Relaxed structures from a DFT study of Ta(CH3)2Cl adsorbed on N-terminated ε-TaN(10-11)

They can include metastable forms and reference structures, such as a clean host or a free molecule. Learned potentials proposed many of the starting structures, and made any amorphous part.

A slab (C2ClH6N48Ta49), relaxed in rev-vdW-DF2 with the first 56 atoms held:
106
Lattice="10.7408 0 0 0 10.4199 0 0 0 25" pbc="T T F"
N 3.712 1.023 6
N 9.083 3.628 6
N 3.712 6.233 6
N 9.083 8.838 6
Ta 5.541 0 6.553
Ta 0.17 2.605 6.553
Ta 5.541 5.21 6.553
Ta 0.17 7.815 6.553
Ta 2.224 0 6.961
N 7.594 0.559 6.961
Ta 7.594 2.605 6.961
N 2.224 3.164 6.961
Ta 2.224 5.21 6.961
N 7.594 5.769 6.961
Ta 7.594 7.815 6.961
N 2.224 8.374 6.961
Ta 9.648 0 7.369
Ta 4.277 2.605 7.369
Ta 9.648 5.21 7.369
Ta 4.277 7.815 7.369
N 0.735 1.023 7.922
N 6.106 3.628 7.922
N 0.735 6.233 7.922
N 6.106 8.838 7.922
N 5.292 1.023 8.447
N 10.662 3.628 8.447
N 5.292 6.233 8.447
N 10.662 8.838 8.447
Ta 7.12 0 9
Ta 1.75 2.605 9
Ta 7.12 5.21 9
Ta 1.75 7.815 9
Ta 3.803 0 9.408
N 9.174 0.559 9.408
Ta 9.174 2.605 9.408
N 3.803 3.164 9.408
Ta 3.803 5.21 9.408
N 9.174 5.769 9.408
Ta 9.174 7.815 9.408
N 3.803 8.374 9.408
Ta 0.486 0 9.816
Ta 5.857 2.605 9.816
Ta 0.486 5.21 9.816
Ta 5.857 7.815 9.816
N 2.315 1.023 10.369
N 7.685 3.628 10.369
N 2.315 6.233 10.369
N 7.685 8.838 10.369
N 6.872 1.023 10.894
N 1.501 3.628 10.894
N 6.872 6.233 10.894
N 1.501 8.838 10.894
Ta 8.7 0 11.447
Ta 3.33 2.605 11.447
Ta 8.7 5.21 11.447
Ta 3.33 7.815 11.447
Ta 5.388 5.198 11.848
N 0.014 5.779 11.819
N 0.012 0.556 11.866
Ta 0.016 2.598 11.867
N 5.38 3.156 11.854
Ta 0.018 7.81 11.857
N 5.387 8.367 11.863
Ta 5.39 10.408 11.851
Ta 7.44 2.599 12.264
Ta 2.066 5.202 12.258
Ta 7.445 7.824 12.275
Ta 2.068 10.418 12.265
N 3.901 1.017 12.789
N 9.271 3.633 12.823
N 3.906 6.23 12.796
N 9.269 8.838 12.816
N 8.408 0.997 13.348
N 3.031 3.591 13.342
N 8.405 6.213 13.342
N 3.048 8.818 13.334
Ta 10.347 0.003 13.941
Ta 4.952 2.616 13.925
Ta 10.337 5.237 13.891
Ta 4.987 7.832 13.939
Ta 6.863 0.008 14.28
N 1.629 0.598 14.316
Ta 1.484 2.605 14.285
N 6.954 3.187 14.269
Ta 6.863 5.184 14.264
N 1.625 5.783 14.29
Ta 1.516 7.798 14.261
N 7 8.424 14.311
Ta 3.722 0.037 14.597
Ta 3.721 5.238 14.598
Ta 9.027 2.614 14.658
Ta 9.097 7.798 14.661
N 5.374 6.169 15.149
N 0.028 8.77 15.149
N 5.362 0.992 15.165
N 0.03 3.629 15.303
H 8.118 2.095 16.489
Ta 9.689 4.848 16.533
H 1.619 5.404 16.927
C 8.445 3.086 16.997
Cl 8.45 6.915 17.029
H 7.469 3.481 17.329
C 0.787 5.16 17.615
H 8.993 2.69 17.875
H 1.065 4.239 18.159
H 0.679 5.978 18.351

A slab (C2ClH6N48Ta49), relaxed in rev-vdW-DF2 with the first 56 atoms held:
106
Lattice="10.7408 0 0 0 10.4199 0 0 0 25" pbc="T T F"
N 3.712 1.023 6
N 9.083 3.628 6
N 3.712 6.233 6
N 9.083 8.838 6
Ta 5.541 0 6.553
Ta 0.17 2.605 6.553
Ta 5.541 5.21 6.553
Ta 0.17 7.815 6.553
Ta 2.224 0 6.961
N 7.594 0.559 6.961
Ta 7.594 2.605 6.961
N 2.224 3.164 6.961
Ta 2.224 5.21 6.961
N 7.594 5.769 6.961
Ta 7.594 7.815 6.961
N 2.224 8.374 6.961
Ta 9.648 0 7.369
Ta 4.277 2.605 7.369
Ta 9.648 5.21 7.369
Ta 4.277 7.815 7.369
N 0.735 1.023 7.922
N 6.106 3.628 7.922
N 0.735 6.233 7.922
N 6.106 8.838 7.922
N 5.292 1.023 8.447
N 10.662 3.628 8.447
N 5.292 6.233 8.447
N 10.662 8.838 8.447
Ta 7.12 0 9
Ta 1.75 2.605 9
Ta 7.12 5.21 9
Ta 1.75 7.815 9
Ta 3.803 0 9.408
N 9.174 0.559 9.408
Ta 9.174 2.605 9.408
N 3.803 3.164 9.408
Ta 3.803 5.21 9.408
N 9.174 5.769 9.408
Ta 9.174 7.815 9.408
N 3.803 8.374 9.408
Ta 0.486 0 9.816
Ta 5.857 2.605 9.816
Ta 0.486 5.21 9.816
Ta 5.857 7.815 9.816
N 2.315 1.023 10.369
N 7.685 3.628 10.369
N 2.315 6.233 10.369
N 7.685 8.838 10.369
N 6.872 1.023 10.894
N 1.501 3.628 10.894
N 6.872 6.233 10.894
N 1.501 8.838 10.894
Ta 8.7 0 11.447
Ta 3.33 2.605 11.447
Ta 8.7 5.21 11.447
Ta 3.33 7.815 11.447
N 0.026 0.573 11.838
N 5.381 8.361 11.846
Ta 0.019 2.604 11.853
N 5.378 3.145 11.863
Ta 5.397 5.182 11.85
N 0.015 5.772 11.855
Ta 0.021 7.815 11.861
Ta 5.387 10.404 11.852
Ta 7.429 2.609 12.267
Ta 2.07 5.201 12.273
Ta 7.437 7.808 12.268
Ta 2.081 10.413 12.266
N 3.901 1.015 12.791
N 9.269 3.632 12.803
N 3.913 6.213 12.79
N 9.264 8.848 12.791
N 8.405 1.016 13.331
N 3.07 8.787 13.336
N 3.01 3.576 13.356
N 8.43 6.227 13.357
Ta 10.3 0.057 13.874
Ta 4.965 2.58 13.946
Ta 10.36 5.242 13.937
Ta 4.996 7.794 13.909
N 1.629 0.534 14.278
N 6.992 3.186 14.318
Ta 6.873 5.198 14.266
N 1.656 5.816 14.327
Ta 1.514 7.827 14.282
N 7.014 8.386 14.341
Ta 6.861 10.406 14.26
Ta 1.522 2.586 14.432
Ta 9.086 2.655 14.594
Ta 3.726 5.221 14.594
Ta 9.106 7.908 14.596
Ta 3.705 10.343 14.675
N 5.394 0.957 15.144
N 10.694 3.646 15.153
N 5.378 6.17 15.155
N 0.029 8.902 15.274
Ta 1.185 10.327 16.25
H 4.224 9.412 16.482
H 2.11 2.995 16.639
C 1.458 2.108 16.861
C 3.332 9.936 16.967
H 0.545 2.503 17.322
H 3.744 0.292 17.633
H 2.07 1.613 17.645
H 2.974 9.096 17.587
Cl 0.227 9.781 18.337

A slab (C2ClH6N48Ta49), relaxed in rev-vdW-DF2 with the first 56 atoms held:
106
Lattice="10.7408 0 0 0 10.4199 0 0 0 25" pbc="T T F"
N 3.712 1.023 6
N 9.083 3.628 6
N 3.712 6.233 6
N 9.083 8.838 6
Ta 5.541 0 6.553
Ta 0.17 2.605 6.553
Ta 5.541 5.21 6.553
Ta 0.17 7.815 6.553
Ta 2.224 0 6.961
N 7.594 0.559 6.961
Ta 7.594 2.605 6.961
N 2.224 3.164 6.961
Ta 2.224 5.21 6.961
N 7.594 5.769 6.961
Ta 7.594 7.815 6.961
N 2.224 8.374 6.961
Ta 9.648 0 7.369
Ta 4.277 2.605 7.369
Ta 9.648 5.21 7.369
Ta 4.277 7.815 7.369
N 0.735 1.023 7.922
N 6.106 3.628 7.922
N 0.735 6.233 7.922
N 6.106 8.838 7.922
N 5.292 1.023 8.447
N 10.662 3.628 8.447
N 5.292 6.233 8.447
N 10.662 8.838 8.447
Ta 7.12 0 9
Ta 1.75 2.605 9
Ta 7.12 5.21 9
Ta 1.75 7.815 9
Ta 3.803 0 9.408
N 9.174 0.559 9.408
Ta 9.174 2.605 9.408
N 3.803 3.164 9.408
Ta 3.803 5.21 9.408
N 9.174 5.769 9.408
Ta 9.174 7.815 9.408
N 3.803 8.374 9.408
Ta 0.486 0 9.816
Ta 5.857 2.605 9.816
Ta 0.486 5.21 9.816
Ta 5.857 7.815 9.816
N 2.315 1.023 10.369
N 7.685 3.628 10.369
N 2.315 6.233 10.369
N 7.685 8.838 10.369
N 6.872 1.023 10.894
N 1.501 3.628 10.894
N 6.872 6.233 10.894
N 1.501 8.838 10.894
Ta 8.7 0 11.447
Ta 3.33 2.605 11.447
Ta 8.7 5.21 11.447
Ta 3.33 7.815 11.447
N 0.009 0.551 11.846
Ta 0.03 7.789 11.848
Ta 0.006 2.597 11.86
N 5.379 3.157 11.867
Ta 5.393 5.197 11.858
N 0.016 5.748 11.862
N 5.384 8.37 11.851
Ta 5.395 10.409 11.855
Ta 7.426 2.606 12.298
Ta 2.069 5.213 12.262
Ta 7.445 7.814 12.26
Ta 2.062 10.418 12.261
N 3.901 1.022 12.793
N 9.248 3.627 12.81
N 3.902 6.24 12.782
N 9.29 8.82 12.784
N 8.435 0.985 13.334
N 8.422 6.217 13.319
N 3.05 8.829 13.322
N 3.034 3.611 13.394
Ta 4.914 2.591 13.91
Ta 10.347 5.186 13.932
Ta 4.964 7.831 13.929
Ta 10.359 10.394 13.914
Ta 1.467 2.568 14.247
N 1.637 0.556 14.338
Ta 6.879 5.282 14.283
N 1.607 5.802 14.317
Ta 1.52 7.817 14.269
N 7.028 8.366 14.329
Ta 6.92 10.376 14.289
N 6.962 3.24 14.453
Ta 3.729 0.005 14.584
Ta 3.661 5.334 14.624
Ta 9.1 7.84 14.595
Ta 9.068 2.522 14.688
N 0.026 3.567 15.139
N 5.389 6.226 15.154
N 0.012 8.776 15.165
N 5.378 0.944 15.333
Ta 6.635 2.18 16.262
Cl 4.254 3.553 16.309
H 9.764 1.707 16.561
C 8.789 2.068 16.999
H 8.518 1.186 17.604
H 9.027 2.906 17.675
C 6.213 2.156 18.426
H 5.151 2.296 18.682
H 6.508 1.158 18.809
H 6.791 2.893 19.01

A slab (C2ClH6N48Ta49), relaxed in rev-vdW-DF2 with the first 56 atoms held:
106
Lattice="10.7408 0 0 0 10.4199 0 0 0 25" pbc="T T F"
N 3.712 1.023 6
N 9.083 3.628 6
N 3.712 6.233 6
N 9.083 8.838 6
Ta 5.541 0 6.553
Ta 0.17 2.605 6.553
Ta 5.541 5.21 6.553
Ta 0.17 7.815 6.553
Ta 2.224 0 6.961
N 7.594 0.559 6.961
Ta 7.594 2.605 6.961
N 2.224 3.164 6.961
Ta 2.224 5.21 6.961
N 7.594 5.769 6.961
Ta 7.594 7.815 6.961
N 2.224 8.374 6.961
Ta 9.648 0 7.369
Ta 4.277 2.605 7.369
Ta 9.648 5.21 7.369
Ta 4.277 7.815 7.369
N 0.735 1.023 7.922
N 6.106 3.628 7.922
N 0.735 6.233 7.922
N 6.106 8.838 7.922
N 5.292 1.023 8.447
N 10.662 3.628 8.447
N 5.292 6.233 8.447
N 10.662 8.838 8.447
Ta 7.12 0 9
Ta 1.75 2.605 9
Ta 7.12 5.21 9
Ta 1.75 7.815 9
Ta 3.803 0 9.408
N 9.174 0.559 9.408
Ta 9.174 2.605 9.408
N 3.803 3.164 9.408
Ta 3.803 5.21 9.408
N 9.174 5.769 9.408
Ta 9.174 7.815 9.408
N 3.803 8.374 9.408
Ta 0.486 0 9.816
Ta 5.857 2.605 9.816
Ta 0.486 5.21 9.816
Ta 5.857 7.815 9.816
N 2.315 1.023 10.369
N 7.685 3.628 10.369
N 2.315 6.233 10.369
N 7.685 8.838 10.369
N 6.872 1.023 10.894
N 1.501 3.628 10.894
N 6.872 6.233 10.894
N 1.501 8.838 10.894
Ta 8.7 0 11.447
Ta 3.33 2.605 11.447
Ta 8.7 5.21 11.447
Ta 3.33 7.815 11.447
N 5.377 3.155 11.847
N 0.023 5.769 11.842
Ta 5.396 10.396 11.848
N 0.014 0.559 11.861
Ta 0.032 2.597 11.864
Ta 5.382 5.198 11.852
Ta 0.023 7.804 11.858
N 5.381 8.357 11.856
Ta 2.069 0.002 12.27
Ta 7.428 2.599 12.262
Ta 2.079 5.198 12.29
Ta 7.436 7.822 12.263
N 3.911 1.009 12.783
N 9.264 3.63 12.787
N 3.892 6.227 12.809
N 9.274 8.839 12.807
N 8.422 1.013 13.34
N 3.045 3.585 13.341
N 8.402 6.228 13.324
N 3.046 8.809 13.329
Ta 10.357 0.031 13.937
Ta 4.976 2.591 13.924
Ta 10.278 5.274 13.89
Ta 4.996 7.793 13.932
Ta 6.865 5.183 14.249
Ta 6.87 0 14.269
N 6.993 3.16 14.335
Ta 1.486 7.852 14.282
N 7.004 8.409 14.313
N 1.669 0.534 14.35
Ta 1.586 2.587 14.377
N 1.605 5.795 14.396
Ta 3.724 0.022 14.591
Ta 9.075 2.661 14.57
Ta 9.092 7.85 14.603
Ta 3.701 5.149 14.711
N 5.428 6.177 15.124
N 5.374 0.964 15.164
N 0.003 8.818 15.155
N 10.678 3.686 15.255
Ta 1.201 4.832 16.249
H 1.399 1.766 16.454
H 4.333 4.558 16.836
C 1.657 2.73 16.967
C 3.438 5.211 16.982
H 3.772 6.203 17.315
H 2.634 2.586 17.444
H 0.856 2.735 17.739
H 2.941 4.737 17.847
Cl 0.498 5.93 18.209

A slab (C2ClH6N48Ta49), relaxed in rev-vdW-DF2 with the first 56 atoms held:
106
Lattice="10.7408 0 0 0 10.4199 0 0 0 25" pbc="T T F"
N 3.712 1.023 6
N 9.083 3.628 6
N 3.712 6.233 6
N 9.083 8.838 6
Ta 5.541 0 6.553
Ta 0.17 2.605 6.553
Ta 5.541 5.21 6.553
Ta 0.17 7.815 6.553
Ta 2.224 0 6.961
N 7.594 0.559 6.961
Ta 7.594 2.605 6.961
N 2.224 3.164 6.961
Ta 2.224 5.21 6.961
N 7.594 5.769 6.961
Ta 7.594 7.815 6.961
N 2.224 8.374 6.961
Ta 9.648 0 7.369
Ta 4.277 2.605 7.369
Ta 9.648 5.21 7.369
Ta 4.277 7.815 7.369
N 0.735 1.023 7.922
N 6.106 3.628 7.922
N 0.735 6.233 7.922
N 6.106 8.838 7.922
N 5.292 1.023 8.447
N 10.662 3.628 8.447
N 5.292 6.233 8.447
N 10.662 8.838 8.447
Ta 7.12 0 9
Ta 1.75 2.605 9
Ta 7.12 5.21 9
Ta 1.75 7.815 9
Ta 3.803 0 9.408
N 9.174 0.559 9.408
Ta 9.174 2.605 9.408
N 3.803 3.164 9.408
Ta 3.803 5.21 9.408
N 9.174 5.769 9.408
Ta 9.174 7.815 9.408
N 3.803 8.374 9.408
Ta 0.486 0 9.816
Ta 5.857 2.605 9.816
Ta 0.486 5.21 9.816
Ta 5.857 7.815 9.816
N 2.315 1.023 10.369
N 7.685 3.628 10.369
N 2.315 6.233 10.369
N 7.685 8.838 10.369
N 6.872 1.023 10.894
N 1.501 3.628 10.894
N 6.872 6.233 10.894
N 1.501 8.838 10.894
Ta 8.7 0 11.447
Ta 3.33 2.605 11.447
Ta 8.7 5.21 11.447
Ta 3.33 7.815 11.447
N 0.023 0.56 11.843
Ta 5.396 5.186 11.848
N 5.376 8.365 11.847
Ta 0.023 2.594 11.858
N 5.381 3.147 11.856
N 0.014 5.769 11.861
Ta 0.032 7.807 11.864
Ta 5.382 10.408 11.851
Ta 7.436 2.612 12.263
Ta 2.069 5.211 12.27
Ta 7.428 7.809 12.262
Ta 2.079 10.408 12.289
N 3.892 1.017 12.809
N 9.274 3.63 12.807
N 3.911 6.219 12.783
N 9.264 8.84 12.787
N 8.403 1.018 13.323
N 3.046 3.599 13.329
N 8.422 6.223 13.34
N 3.045 8.795 13.341
Ta 10.278 0.064 13.89
Ta 4.997 2.583 13.931
Ta 10.357 5.242 13.938
Ta 4.976 7.801 13.924
Ta 6.866 10.393 14.249
Ta 1.486 2.643 14.284
N 7.004 3.2 14.313
Ta 6.87 5.21 14.269
N 6.994 8.37 14.336
N 1.605 0.586 14.395
N 1.669 5.744 14.35
Ta 1.586 7.796 14.378
Ta 9.092 2.64 14.602
Ta 3.724 5.232 14.591
Ta 9.076 7.871 14.57
Ta 3.702 10.359 14.71
N 5.429 0.967 15.124
N 0.002 3.609 15.156
N 5.374 6.174 15.164
N 10.681 8.896 15.256
Ta 1.204 10.044 16.247
H 1.391 6.977 16.465
H 4.333 9.76 16.827
C 1.663 7.942 16.967
C 3.442 10.417 16.981
H 3.781 0.989 17.312
H 2.645 7.796 17.436
H 0.871 7.96 17.747
H 2.95 9.943 17.848
Cl 0.519 0.754 18.195
